Relaxed structures from a DFT study of these cases:
- an O vacancy with added 2 H near the interface of amorphous HfO2 on amorphous InGaZn4O7
- an O vacancy near the interface of amorphous HfO2 on amorphous InGaZn4O7

They can include metastable forms and reference structures, such as a clean host or a free molecule. Learned potentials proposed many of the starting structures, and made any amorphous part.

A periodic cell (Ga11H2Hf40In11O156Zn44), relaxed in r2SCAN:
264
Lattice="11 0 0 0 11 0 0 0 26.5684" pbc="T T T"
O 4.41 8.598 0.07
O 10.938 7.07 0.53
O 2.981 6.417 0.604
In 1.457 2.514 0.86
O 6.773 8.938 0.886
O 9.709 9.449 0.877
Zn 7.33 7.08 1.125
Zn 0.1 10.79 1.071
O 1.901 9.984 1.155
O 6.168 5.527 1.292
Zn 2.884 8.36 1.413
Zn 5.883 1.776 1.458
O 1.269 4.48 1.459
O 5.18 10.952 1.464
In 7.979 10.473 1.606
O 10.836 1.555 2.016
Zn 4.42 5.964 1.973
Zn 3.322 0.045 2.084
Zn 10.16 7.876 2.192
O 7.777 1.424 2.28
O 2.608 1.821 2.464
O 5.345 3.252 2.537
Zn 5.526 9.113 2.509
O 8.878 4.111 2.646
Zn 6.9 4.338 2.694
Ga 9.27 2.347 2.775
O 8.404 7.236 2.768
O 4.2 7.781 2.813
Zn 1.439 5.163 3.221
O 3.427 5.398 3.585
O 0.09 6.512 3.617
O 7.021 9.932 3.565
Zn 0.96 1.822 3.724
In 3.714 3.192 3.752
O 10.253 9.169 3.882
O 3.969 10.545 3.935
In 9.023 5.69 4.114
Zn 5.762 0.221 4.378
O 1.686 3.515 4.413
O 9.934 1.865 4.502
O 2.172 8.35 4.508
Zn 8.2 8.695 4.481
O 7.071 4.862 4.6
Ga 3.579 7.012 4.601
Zn 10.133 10.929 4.711
Ga 0.391 7.948 4.755
O 5.021 2.038 5.013
O 1.257 0.28 5.078
Ga 2.734 10.016 5.138
Zn 6.367 3.341 5.478
O 5.057 7.381 5.635
O 8.27 7.179 5.656
O 10.055 4.95 5.844
Zn 1.049 4.671 5.911
Zn 9.558 3.057 6.104
Zn 6.513 6.128 6.077
O 8.873 10.348 6.075
O 2.395 6.094 6.209
O 5.993 10.831 6.372
Ga 1.173 1.33 6.64
O 0.099 7.925 6.566
O 7.766 2.396 6.719
Zn 5.362 8.96 6.702
Zn 4.673 1.311 6.77
Ga 7.684 0.482 6.91
O 0.452 2.981 6.923
O 5.35 4.491 6.865
O 3.28 9.457 6.854
In 9.47 6.546 7.311
Zn 10.191 9.555 7.34
O 2.848 1.099 7.384
Zn 3.698 5.271 7.45
Zn 1.999 7.663 7.521
O 0.077 0.294 7.715
O 7.648 5.497 7.944
O 6.346 8.314 8.312
In 6.607 3.622 8.394
Ga 2.678 10.442 8.448
O 5.217 2.009 8.523
O 7.712 0.259 8.738
Zn 0.633 3.867 8.711
O 9.398 8.383 8.736
O 10.671 5.548 8.754
O 3.47 6.879 8.818
O 2.597 4.129 8.856
O 1.48 9.072 8.852
Zn 3.312 2.349 9.21
Zn 4.631 8.333 9.372
Ga 0.255 0.916 9.452
Zn 5.791 0.502 9.568
In 6.73 6.424 9.564
O 4.226 10.235 9.574
O 2.063 0.761 9.827
In 7.7 9.32 9.769
O 10.73 2.591 9.886
O 5.325 4.892 10.043
In 10.909 8.908 10.255
Zn 8.28 1.381 10.4
O 7.369 3.128 10.437
In 3.267 5.478 10.411
O 10.132 10.867 10.416
Ga 10.26 5.881 10.484
O 6.062 7.991 10.823
O 8.406 6.116 10.906
O 4.017 2.135 11.088
O 0.515 7.098 11.091
O 6.936 10.989 11.111
Zn 5.559 3.358 11.341
In 3.393 0.009 11.487
O 8.906 8.857 11.519
Zn 8.386 4.274 11.677
Zn 10.801 2.631 11.834
O 10.391 4.554 11.8
O 1.654 9.822 11.939
O 2.252 4.598 12.119
O 3.716 6.876 12.141
Zn 2.075 7.952 12.064
Zn 9.321 10.637 12.208
O 9.098 1.637 12.3
Zn 2.73 2.683 12.487
Zn 8.219 7.37 12.53
Ga 5.188 7.965 12.471
O 4.697 9.736 12.625
Zn 6.37 10.78 12.938
Zn 0.6 5.497 13.051
O 0.987 1.839 13.199
O 5.161 4.022 13.178
O 3.741 0.99 13.496
Zn 3.55 5.211 13.513
O 6.457 7.096 13.515
Zn 1.024 10.844 13.52
O 8.172 4.165 13.651
O 1.332 7.253 13.731
O 6.56 1.615 13.793
Ga 8.267 2.314 13.835
O 9.466 6.732 13.91
O 10.171 10.063 13.88
Zn 6.444 5.133 14.067
Zn 10.663 8.195 14.248
O 7.045 9.657 14.417
O 2.985 3.268 14.517
Zn 4.06 10.366 14.645
Hf 4.849 2.279 14.667
O 10.983 4.401 14.741
O 4.441 8.416 14.946
O 2.066 10.016 15.011
Hf 1.135 2.816 15.105
O 9.269 1.573 15.185
O 3.14 5.922 15.321
Hf 2.501 7.839 15.334
Hf 9.254 5.335 15.353
Hf 8.694 10.4 15.362
Hf 6.424 7.935 15.644
O 7.215 5.984 15.723
O 5.251 3.865 15.98
O 4.821 0.777 16.078
O 0.571 8.041 16.103
O 8.417 8.413 16.145
O 0.748 1.288 16.279
O 8.243 3.848 16.324
O 7.572 0.512 16.634
O 10.171 10.082 16.649
O 1.971 3.466 16.906
Hf 3.525 4.735 16.921
Hf 1.19 10.359 16.907
O 5.236 6.553 17.145
Hf 8.831 2.12 17.222
O 9.781 6.07 17.183
O 2.762 8.719 17.216
O 5.859 9.088 17.283
Hf 6.628 4.715 17.436
Hf 10.043 8.08 17.426
Hf 5.898 0.096 17.692
O 10.347 3.512 18.072
O 2.145 0.524 18.248
O 2.892 6.116 18.258
Hf 4.161 7.839 18.276
O 10.139 1.028 18.394
Hf 1.002 2.217 18.421
O 7.289 2.823 18.351
O 4.872 4.221 18.466
H 3.39 10.533 18.557
O 0.301 9.394 18.661
O 4.25 10.052 18.841
O 7.64 5.865 18.854
O 8.761 8.656 18.929
O 7.424 0.178 19.127
Hf 9.589 5.068 19.202
O 5.106 1.462 19.265
O 2.272 3.663 19.399
O 0.386 6.868 19.397
Hf 9.363 10.589 19.616
H 5.637 7.515 19.8
Hf 4.191 3.214 20.072
Hf 1.859 5.576 20.068
O 2.99 7.594 20.314
Hf 7.74 7.625 20.281
Hf 7.223 1.97 20.374
O 8.689 3.618 20.367
Hf 1.084 8.713 20.36
O 0.661 1.904 20.487
Hf 4.375 0.016 20.673
O 10.976 4.642 20.714
O 2.432 10.24 20.715
O 8.993 1.102 20.883
O 9.08 6.409 20.917
O 5.908 3.428 21.09
O 10.901 10.29 21.062
O 3.626 5.04 21.167
O 3.382 1.637 21.29
O 8.385 9.463 21.317
O 6.182 0.504 21.5
Hf 10.092 2.703 21.532
Hf 4.662 7.327 21.699
O 4.802 9.377 21.796
Hf 1.582 0.678 21.895
O 6.709 7.876 22.042
O 10.984 7.978 22.078
O 1.473 5.985 22.238
Hf 10.248 5.865 22.489
O 7.815 2.509 22.638
O 5.691 5.848 22.65
Hf 6.693 9.954 22.688
O 10.829 1.134 22.935
O 1.728 3.235 22.917
Hf 9.949 9.846 22.894
Hf 6.544 4.042 22.981
Hf 2.967 4.637 23.118
O 1.587 9.717 23.123
O 10.307 3.923 23.169
O 3.574 7.387 23.333
O 8.268 5.472 23.373
Hf 1.515 7.698 23.524
O 8.319 10.876 23.538
O 4.619 3.446 23.609
O 8.813 8.262 23.783
O 2.302 0.981 23.862
Hf 7.122 7.033 24.108
O 5.748 0.567 24.235
O 10.92 6.682 24.449
O 6.091 8.855 24.431
Hf 0.553 2.429 24.497
Hf 7.75 1.471 24.65
O 2.433 5.697 24.767
O 10.752 9.649 24.806
Hf 4.065 1.862 24.86
Zn 9.154 4.1 24.894
O 7.203 3.568 24.961
O 9.548 2.079 25.074
O 5.596 6.071 25.225
Hf 1.846 10.397 25.162
O 2.11 8.341 25.342
Hf 3.921 7.129 25.466
O 2.415 2.928 25.592
O 3.703 0.011 25.748
O 0 4.092 25.703
Hf 9.818 8.074 25.681
O 8.169 6.939 25.898
Hf 5.601 10.164 26.038
O 0.784 0.907 26.064
O 7.349 0.319 26.283
Zn 5.929 4.365 26.285
O 5.15 2.562 26.353
Hf 1.106 5.625 26.39

A periodic cell (Ga11H2Hf40In11O156Zn44, charge +2), relaxed in r2SCAN:
264
Lattice="11 0 0 0 11 0 0 0 26.5684" pbc="T T T"
O 4.42 8.61 0.083
O 10.952 7.082 0.546
O 2.986 6.438 0.607
In 1.457 2.527 0.852
O 6.791 8.945 0.879
O 9.714 9.459 0.903
Zn 7.333 7.084 1.117
Zn 0.108 10.797 1.058
O 1.893 9.992 1.229
O 6.172 5.529 1.311
Zn 5.891 1.788 1.445
Zn 2.869 8.366 1.376
O 1.288 4.49 1.469
O 5.185 10.961 1.482
In 7.981 10.493 1.592
O 10.841 1.562 2.032
Zn 4.414 5.976 1.954
Zn 3.325 0.056 2.087
Zn 10.166 7.886 2.191
O 7.78 1.426 2.31
O 2.608 1.837 2.469
Zn 5.532 9.13 2.461
O 5.372 3.24 2.582
O 8.886 4.111 2.673
Zn 6.912 4.348 2.696
Ga 9.278 2.347 2.779
O 8.412 7.236 2.783
O 4.212 7.801 2.81
Zn 1.451 5.171 3.227
O 3.434 5.423 3.605
O 7.021 9.931 3.569
Zn 0.969 1.827 3.721
In 3.711 3.2 3.74
O 0.095 6.504 3.65
O 10.251 9.165 3.913
O 3.96 10.563 3.958
In 9.031 5.688 4.122
Zn 5.758 0.213 4.37
O 1.699 3.517 4.438
Zn 8.188 8.657 4.428
O 9.938 1.866 4.518
Ga 3.627 7.071 4.541
O 7.077 4.863 4.62
O 2.178 8.346 4.557
Zn 10.117 10.93 4.708
Ga 0.392 7.945 4.776
O 5.004 2.041 5.029
O 1.257 0.289 5.094
Ga 2.729 10.029 5.152
Zn 6.34 3.348 5.461
O 8.259 7.183 5.669
O 5.039 7.385 5.672
Zn 1.029 4.663 5.928
O 10.034 4.944 5.864
Zn 9.54 3.053 6.101
Zn 6.507 6.134 6.072
O 8.88 10.4 6.106
O 2.332 6.071 6.297
O 5.992 10.84 6.379
O 0.071 7.931 6.582
Ga 1.165 1.331 6.65
O 7.745 2.416 6.739
Zn 5.358 8.977 6.717
Zn 4.655 1.298 6.77
Ga 7.67 0.502 6.93
O 0.43 2.97 6.941
O 5.34 4.5 6.87
O 3.289 9.493 6.869
In 9.457 6.549 7.316
Zn 10.166 9.559 7.346
O 2.838 1.127 7.41
Zn 3.69 5.278 7.451
Zn 1.971 7.634 7.549
O 0.118 0.262 7.738
O 7.627 5.504 7.965
O 6.341 8.33 8.329
In 6.579 3.638 8.398
O 5.22 2.012 8.514
Ga 2.66 10.443 8.457
Zn 0.63 3.871 8.722
O 9.38 8.383 8.745
O 7.7 0.267 8.752
O 10.651 5.542 8.753
O 3.495 6.876 8.846
O 2.594 4.129 8.879
O 1.493 9.046 8.868
Zn 3.304 2.343 9.21
Zn 4.624 8.345 9.401
Ga 0.252 0.91 9.467
Zn 5.769 0.519 9.585
In 6.726 6.439 9.578
O 4.216 10.242 9.574
O 2.057 0.75 9.844
In 7.693 9.332 9.787
O 10.733 2.586 9.884
O 5.336 4.885 10.026
In 10.909 8.909 10.262
Zn 8.258 1.37 10.422
O 7.365 3.127 10.412
In 3.282 5.473 10.422
O 10.12 10.855 10.409
Ga 10.249 5.883 10.485
O 6.06 7.983 10.834
O 8.398 6.113 10.899
O 4.032 2.122 11.068
O 0.506 7.099 11.075
O 6.905 10.981 11.107
Zn 5.566 3.351 11.346
O 8.894 8.855 11.515
In 3.376 10.997 11.498
Zn 8.378 4.272 11.675
Zn 10.792 2.627 11.838
O 10.388 4.548 11.782
O 1.631 9.805 11.919
O 2.257 4.589 12.087
O 3.709 6.875 12.105
Zn 2.066 7.944 12.075
Zn 9.339 10.628 12.22
O 9.084 1.626 12.284
Zn 2.737 2.67 12.473
Zn 8.217 7.372 12.548
Ga 5.18 7.95 12.501
O 4.689 9.72 12.593
Zn 6.351 10.77 12.946
O 5.149 4.026 13.148
Zn 0.567 5.493 13.062
O 0.99 1.82 13.163
O 3.737 0.965 13.469
Zn 3.526 5.184 13.52
O 6.461 7.069 13.505
Zn 1.023 10.832 13.529
O 8.153 4.147 13.621
O 1.338 7.227 13.724
O 6.543 1.616 13.757
Ga 8.257 2.302 13.837
O 9.488 6.705 13.883
O 10.179 10.04 13.872
Zn 6.429 5.104 14.088
Zn 10.668 8.174 14.275
O 7.064 9.64 14.386
O 2.979 3.245 14.469
Hf 4.841 2.269 14.663
O 10.972 4.378 14.714
Zn 4.055 10.354 14.654
O 4.45 8.395 14.894
O 2.067 9.988 14.989
Hf 1.134 2.801 15.092
O 9.273 1.549 15.162
O 3.146 5.898 15.311
Hf 2.511 7.817 15.334
Hf 9.254 5.327 15.358
Hf 8.701 10.377 15.365
Hf 6.43 7.92 15.648
O 7.222 5.97 15.713
O 5.249 3.862 15.952
O 4.816 0.764 16.056
O 0.584 8.008 16.1
O 8.425 8.391 16.136
O 0.756 1.263 16.243
O 8.244 3.825 16.289
O 7.573 0.501 16.618
O 10.188 10.053 16.636
O 1.978 3.451 16.874
Hf 3.523 4.731 16.939
Hf 1.204 10.35 16.904
O 5.241 6.56 17.13
Hf 8.836 2.11 17.212
O 9.788 6.055 17.173
O 2.786 8.725 17.192
O 5.859 9.091 17.262
Hf 6.638 4.702 17.433
Hf 10.064 8.064 17.439
Hf 5.903 0.096 17.689
O 10.346 3.503 18.055
O 2.149 0.529 18.236
O 2.893 6.13 18.246
O 7.298 2.822 18.335
Hf 4.17 7.842 18.274
O 10.149 1.014 18.374
Hf 1.004 2.216 18.417
O 4.883 4.215 18.452
H 3.401 10.533 18.552
O 0.325 9.388 18.652
O 7.647 5.855 18.838
O 4.259 10.053 18.837
O 8.772 8.655 18.924
O 7.427 0.178 19.116
Hf 9.593 5.061 19.199
O 5.115 1.464 19.259
O 2.281 3.678 19.368
O 0.38 6.867 19.38
Hf 9.368 10.59 19.612
H 5.645 7.514 19.796
Hf 4.193 3.216 20.071
Hf 1.858 5.582 20.066
O 2.991 7.594 20.31
Hf 7.748 7.627 20.278
Hf 7.225 1.97 20.367
O 8.693 3.615 20.358
Hf 1.092 8.72 20.362
O 0.661 1.913 20.477
Hf 4.383 0.02 20.671
O 10.98 4.644 20.715
O 2.439 10.245 20.717
O 8.996 1.103 20.874
O 9.081 6.402 20.911
O 5.914 3.432 21.084
O 10.904 10.292 21.055
O 3.626 5.037 21.163
O 3.385 1.646 21.276
O 8.388 9.461 21.314
O 6.189 0.508 21.502
Hf 10.089 2.705 21.534
Hf 4.668 7.328 21.698
O 4.816 9.376 21.785
Hf 1.585 0.691 21.884
O 6.718 7.867 22.042
O 10.985 7.976 22.08
O 1.478 5.991 22.238
Hf 10.251 5.868 22.484
O 7.827 2.513 22.636
O 5.681 5.851 22.674
Hf 6.705 9.947 22.675
O 10.834 1.14 22.933
O 1.73 3.242 22.912
Hf 9.961 9.85 22.896
Hf 6.545 4.043 22.975
Hf 2.972 4.641 23.118
O 1.559 9.728 23.118
O 10.313 3.928 23.175
O 3.576 7.411 23.331
O 8.271 5.475 23.374
Hf 1.518 7.702 23.524
O 8.321 10.874 23.538
O 4.621 3.448 23.61
O 8.822 8.264 23.79
O 2.317 0.989 23.852
Hf 7.13 7.035 24.111
O 5.742 0.585 24.253
O 6.089 8.862 24.431
Hf 0.552 2.448 24.491
O 10.932 6.689 24.465
Hf 7.76 1.479 24.637
O 2.445 5.716 24.769
O 10.748 9.666 24.822
Hf 4.067 1.873 24.868
Zn 9.151 4.109 24.894
O 7.197 3.569 24.958
O 9.553 2.088 25.078
Hf 1.842 10.416 25.136
O 5.606 6.091 25.248
O 2.122 8.368 25.341
Hf 3.933 7.153 25.455
O 2.408 2.945 25.586
O 10.997 4.101 25.718
Hf 9.828 8.077 25.681
O 3.695 0.022 25.767
O 8.181 6.938 25.906
Hf 5.6 10.18 26.023
O 0.793 0.916 26.072
O 7.336 0.349 26.294
Zn 5.928 4.38 26.274
O 5.127 2.592 26.38
Hf 1.111 5.632 26.386

A periodic cell (Ga11H2Hf40In11O156Zn44, charge +2), relaxed in r2SCAN:
264
Lattice="11 0 0 0 11 0 0 0 26.5684" pbc="T T T"
O 4.444 8.567 0.036
O 2.96 6.401 0.617
O 10.932 7.111 0.563
In 1.507 2.53 0.861
O 6.774 8.982 0.923
O 9.723 9.506 0.882
Zn 7.343 7.127 1.139
Zn 0.149 10.797 1.102
O 1.93 9.982 1.209
O 6.189 5.562 1.311
O 1.207 4.481 1.445
Zn 2.912 8.358 1.384
Zn 5.889 1.798 1.45
O 5.186 10.972 1.501
In 7.983 10.523 1.605
O 10.867 1.575 2.029
Zn 4.433 5.989 1.975
Zn 3.336 0.053 2.11
Zn 10.164 7.908 2.208
O 7.797 1.457 2.311
O 2.636 1.845 2.474
Zn 5.54 9.146 2.534
O 5.381 3.27 2.569
O 8.902 4.132 2.683
Zn 6.929 4.365 2.706
Ga 9.301 2.369 2.786
O 8.415 7.265 2.798
O 4.217 7.803 2.821
Zn 1.449 5.176 3.193
O 3.432 5.426 3.592
O 0.107 6.518 3.648
O 7.045 9.963 3.589
Zn 0.983 1.845 3.728
In 3.734 3.22 3.752
O 10.274 9.187 3.903
O 3.985 10.569 3.968
In 9.039 5.715 4.136
Zn 5.778 0.247 4.382
O 1.713 3.537 4.42
O 9.962 1.88 4.519
O 2.19 8.365 4.546
Zn 8.21 8.711 4.489
O 7.086 4.882 4.626
Ga 3.603 7.046 4.594
Zn 10.147 10.945 4.731
Ga 0.407 7.961 4.772
O 5.027 2.065 5.032
O 1.282 0.305 5.09
Ga 2.749 10.036 5.161
Zn 6.373 3.363 5.487
O 8.276 7.2 5.682
O 5.06 7.4 5.66
Zn 1.054 4.695 5.909
O 10.056 4.965 5.868
Zn 9.568 3.072 6.113
Zn 6.52 6.15 6.089
O 8.894 10.379 6.101
O 2.394 6.101 6.247
O 6.009 10.851 6.377
Ga 1.189 1.352 6.648
O 0.099 7.938 6.577
O 7.774 2.419 6.734
Zn 5.375 8.984 6.723
Zn 4.678 1.31 6.774
Ga 7.694 0.501 6.933
O 0.473 3.002 6.923
O 5.358 4.515 6.882
O 3.303 9.495 6.873
In 9.474 6.571 7.333
O 2.858 1.131 7.405
Zn 10.205 9.566 7.373
Zn 3.707 5.294 7.478
Zn 1.993 7.662 7.547
O 0.102 0.302 7.71
O 7.646 5.514 7.979
O 6.359 8.338 8.328
In 6.592 3.651 8.42
O 5.236 2.023 8.509
Ga 2.673 10.459 8.463
O 7.711 0.269 8.748
Zn 0.646 3.889 8.719
O 10.704 5.583 8.746
O 3.494 6.894 8.839
O 9.413 8.39 8.76
O 1.472 9.086 8.842
O 2.612 4.148 8.888
Zn 3.322 2.358 9.216
Ga 0.247 0.925 9.448
Zn 4.641 8.357 9.407
Zn 5.763 0.535 9.602
In 6.746 6.454 9.597
O 4.21 10.25 9.587
O 2.052 0.773 9.838
O 10.686 2.599 9.82
In 7.719 9.342 9.794
O 5.351 4.897 10.046
In 10.957 8.938 10.312
Zn 8.27 1.358 10.434
O 7.372 3.121 10.418
In 3.295 5.507 10.446
O 10.117 10.878 10.401
Ga 10.281 5.916 10.477
O 6.057 7.998 10.831
O 8.429 6.125 10.896
O 4.073 2.103 11.057
O 0.527 7.112 11.12
O 6.906 10.985 11.094
Zn 5.577 3.359 11.373
O 8.935 8.867 11.515
In 3.347 10.985 11.519
Zn 8.414 4.269 11.644
O 10.414 4.55 11.736
Zn 10.764 2.623 11.775
O 1.602 9.792 11.931
O 2.289 4.596 12.091
O 3.707 6.88 12.11
Zn 2.068 7.95 12.192
Zn 9.4 10.629 12.245
O 9.079 1.605 12.315
Zn 2.748 2.67 12.406
Ga 5.176 7.942 12.512
Zn 8.295 7.381 12.556
O 4.7 9.719 12.601
Zn 6.358 10.793 12.932
O 1.019 1.813 12.984
Zn 0.584 5.443 13.058
O 5.15 4.007 13.194
O 6.519 7.049 13.434
O 3.734 0.931 13.478
O 8.181 4.122 13.579
Zn 3.496 5.125 13.614
Zn 1.056 10.855 13.639
O 6.541 1.613 13.804
O 1.376 7.123 13.816
Ga 8.266 2.289 13.885
O 9.512 6.675 13.934
O 10.206 9.991 13.896
Zn 6.478 5.101 13.998
Zn 10.723 8.13 14.307
O 7.139 9.612 14.288
O 2.95 3.204 14.418
O 10.933 4.288 14.633
Zn 4.067 10.258 14.613
Hf 4.809 2.235 14.692
O 4.469 8.217 14.791
O 2.161 9.73 14.887
Hf 1.115 2.697 14.971
O 9.31 1.542 15.209
Hf 9.261 5.225 15.349
Hf 8.708 10.392 15.341
O 3.128 5.755 15.447
Hf 2.568 7.693 15.435
Hf 6.481 7.876 15.522
O 7.256 5.93 15.629
O 0.992 0.875 15.652
O 4.736 0.708 16.068
O 5.129 3.772 16.086
O 8.425 8.414 16.14
O 8.119 3.746 16.233
O 0.623 8.077 16.185
O 7.472 0.513 16.518
O 10.172 10.089 16.662
O 1.803 3.319 16.794
Hf 1.226 10.252 16.777
O 5.804 9.159 16.976
Hf 3.434 4.576 17.112
O 9.796 6.087 17.128
O 5.439 6.644 17.111
O 2.892 8.819 17.225
Hf 8.679 2.07 17.298
Hf 6.625 4.778 17.416
Hf 10.015 8.107 17.439
Hf 5.857 0.09 17.662
O 10.202 3.575 17.875
O 1.964 0.71 18.129
O 2.986 6.235 18.237
Hf 4.417 7.992 18.183
O 10.229 1.141 18.317
Hf 0.844 2.543 18.536
O 7.333 3.051 18.474
O 4.96 4.348 18.536
O 0.318 9.443 18.655
O 7.721 5.971 18.847
O 8.75 8.761 18.941
H 2.123 0.261 18.991
O 7.659 0.526 18.968
O 5.029 1.449 19.14
O 2.538 3.772 19.061
Hf 9.667 5.134 19.148
O 4.952 9.768 19.112
O 0.365 6.888 19.383
Hf 9.471 10.704 19.594
H 5.654 7.328 19.832
Hf 1.954 5.644 19.977
Hf 4.272 3.19 20.068
O 0.31 4.325 20.148
Hf 7.778 7.62 20.248
Hf 1.112 8.728 20.337
O 8.868 3.714 20.442
O 0.844 1.846 20.458
Hf 7.396 2.114 20.453
O 2.921 7.593 20.495
O 2.473 10.338 20.452
Hf 4.466 10.99 20.604
O 9.178 1.228 20.92
O 9.177 6.448 20.924
O 5.957 3.499 21.086
O 10.998 10.341 21.051
O 3.49 4.88 21.21
O 3.465 1.648 21.301
O 8.465 9.575 21.319
O 6.3 0.519 21.363
Hf 10.366 2.838 21.517
Hf 4.681 7.465 21.716
Hf 1.694 0.663 21.914
O 6.74 8 21.998
O 4.757 9.497 21.968
O 0.039 8.08 22.103
O 1.327 5.948 22.234
O 5.713 5.945 22.576
Hf 6.731 10.035 22.635
O 7.667 2.511 22.686
O 1.482 3.115 22.799
Hf 10.015 6.199 22.754
Hf 9.979 9.931 22.826
O 10.883 1.081 22.94
Hf 6.433 4.102 23.024
O 10.216 4.187 23.014
Hf 2.727 4.559 23.073
O 1.798 9.728 23.06
O 3.605 7.363 23.364
O 8.148 5.492 23.477
Hf 1.581 7.71 23.483
O 4.503 3.513 23.605
O 8.333 10.829 23.624
O 8.966 8.058 23.661
O 2.347 1.007 23.892
Hf 7.079 7.113 24.126
O 5.741 0.649 24.219
O 6.188 8.95 24.433
Hf 7.71 1.502 24.625
Hf 0.535 2.341 24.55
O 0 6.748 24.569
O 2.404 5.686 24.75
O 10.818 9.652 24.73
Zn 9.14 4.08 24.798
Hf 4.087 1.892 24.864
O 9.548 2.091 25.016
O 7.172 3.562 24.994
Hf 1.908 10.386 25.133
O 5.618 6.07 25.205
O 2.145 8.348 25.33
Hf 3.904 7.072 25.47
O 2.38 2.965 25.553
O 10.98 4.109 25.622
Hf 9.864 8.139 25.701
O 3.727 0.031 25.781
O 8.157 7.104 25.906
O 0.821 0.884 26.083
Hf 5.607 10.175 26.052
O 7.306 0.39 26.311
Zn 5.946 4.386 26.315
O 5.087 2.619 26.401
Hf 1.065 5.636 26.361
